Relaxed structures: SrY4Se5

One point defect at a time was put into SrY4Se5: Se vacancy (site 1 of 3); Y vacancy (site 1 of 2). The perfect cell has 30 atoms. Its lattice was held, and the atoms relaxed.

A neutral Se vacancy (site 1 of 3) in SrY4Se5 (R-3m), 30-atom cell, relaxed in r2SCAN:
{"group": "C2/m", "cell": {"a": 7.173, "b": 12.424, "c": 17.023, "beta": 98.07}, "sites": [["Se", "4h", 0, 0.3333, 0.5], ["Se", "4i", 0.098, 0.5, 0.3095], ["Se", "4i", 0.2025, 0, 0.1142], ["Se", "8j", 0.1056, 0.169, 0.3095], ["Se", "8j", 0.2058, 0.3345, 0.1143], ["Sr", "2b", 0, 0.5, 0], ["Sr", "4g", 0, 0.1674, 0], ["Y", "4i", 0.0941, 0, 0.7821], ["Y", "4i", 0.205, 0.5, 0.5948], ["Y", "8j", 0.0949, 0.3333, 0.7845], ["Y", "8j", 0.1952, 0.1634, 0.595]]}

A neutral Se vacancy (site 1 of 3) in SrY4Se5 (R-3m), 30-atom cell, relaxed in PBEsol:
{"group": "C2/m", "cell": {"a": 7.081, "b": 12.265, "c": 16.821, "beta": 98.07}, "sites": [["Se", "4h", 0, 0.3333, 0.5], ["Se", "4i", 0.1003, 0.5, 0.3098], ["Se", "4i", 0.2028, 0, 0.1144], ["Se", "8j", 0.1046, 0.1679, 0.3098], ["Se", "8j", 0.2057, 0.3343, 0.1144], ["Sr", "2b", 0, 0.5, 0], ["Sr", "4g", 0, 0.1673, 0], ["Y", "4i", 0.0946, 0, 0.783], ["Y", "4i", 0.2002, 0.5, 0.5954], ["Y", "8j", 0.0949, 0.3333, 0.7847], ["Y", "8j", 0.1979, 0.166, 0.5955]]}

A neutral Y vacancy (site 1 of 2) in SrY4Se5 (R-3m), 30-atom cell, relaxed in r2SCAN:
29
Lattice="-6.2121 3.5865 0 6.2121 3.5865 0 -2.0707 -1.1955 -16.8541" pbc="T T T"
Se 0.013 0.008 -14.949
Se -2.07 3.571 -14.95
Se 2.057 3.595 -14.95
Y -2.071 1.121 -13.259
Y 2.136 1.233 -13.258
Y -0.065 4.82 -13.259
Se -4.141 2.391 -11.667
Se 0 2.391 -11.667
Se 4.141 2.391 -11.685
Y -0.082 -0.047 -10.064
Y 2.153 3.539 -10.063
Y -2.071 3.682 -10.063
Se -2.071 1.233 -8.424
Se 2.038 1.177 -8.424
Se 0.033 4.763 -8.424
Y -4.142 2.391 -6.763
Y 0 2.39 -6.763
Se -0.018 -0.01 -5.195
Se -2.071 3.608 -5.195
Se 2.089 3.576 -5.195
Y -2.07 1.173 -3.59
Y 2.09 1.206 -3.589
Y -0.019 4.794 -3.59
Se -4.142 2.391 -1.92
Se 0 2.39 -1.92
Se 4.142 2.391 -1.89
Sr 0 0 -0.021
Sr -2.07 3.587 -0.017
Sr 2.071 3.587 -0.017

A neutral Y vacancy (site 1 of 2) in SrY4Se5 (R-3m), 30-atom cell, relaxed in PBEsol:
29
Lattice="-6.1324 3.5406 0 6.1324 3.5406 0 -2.0441 -1.1802 -16.6546" pbc="T T T"
Se 0.009 0.005 -14.77
Se -2.044 3.529 -14.769
Se 2.034 3.547 -14.769
Y -2.044 1.133 -13.099
Y 2.085 1.204 -13.098
Y -0.04 4.744 -13.099
Se -4.088 2.36 -11.52
Se 0 2.361 -11.52
Se 4.088 2.36 -11.54
Y -0.053 -0.031 -9.937
Y 2.098 3.509 -9.936
Y -2.045 3.603 -9.936
Se -2.044 1.182 -8.305
Se 2.043 1.18 -8.304
Se 0.002 4.72 -8.305
Y -4.089 2.361 -6.687
Y 0 2.359 -6.687
Se -0.042 -0.024 -5.156
Se 2.086 3.516 -5.155
Se -2.044 3.589 -5.155
Y -2.043 1.17 -3.554
Y 2.052 1.184 -3.554
Y -0.008 4.726 -3.554
Se -4.089 2.361 -1.901
Se 0 2.36 -1.901
Se 4.089 2.361 -1.879
Sr -0.002 -0.001 -0.023
Sr -2.044 3.543 -0.021
Sr 2.046 3.54 -0.021
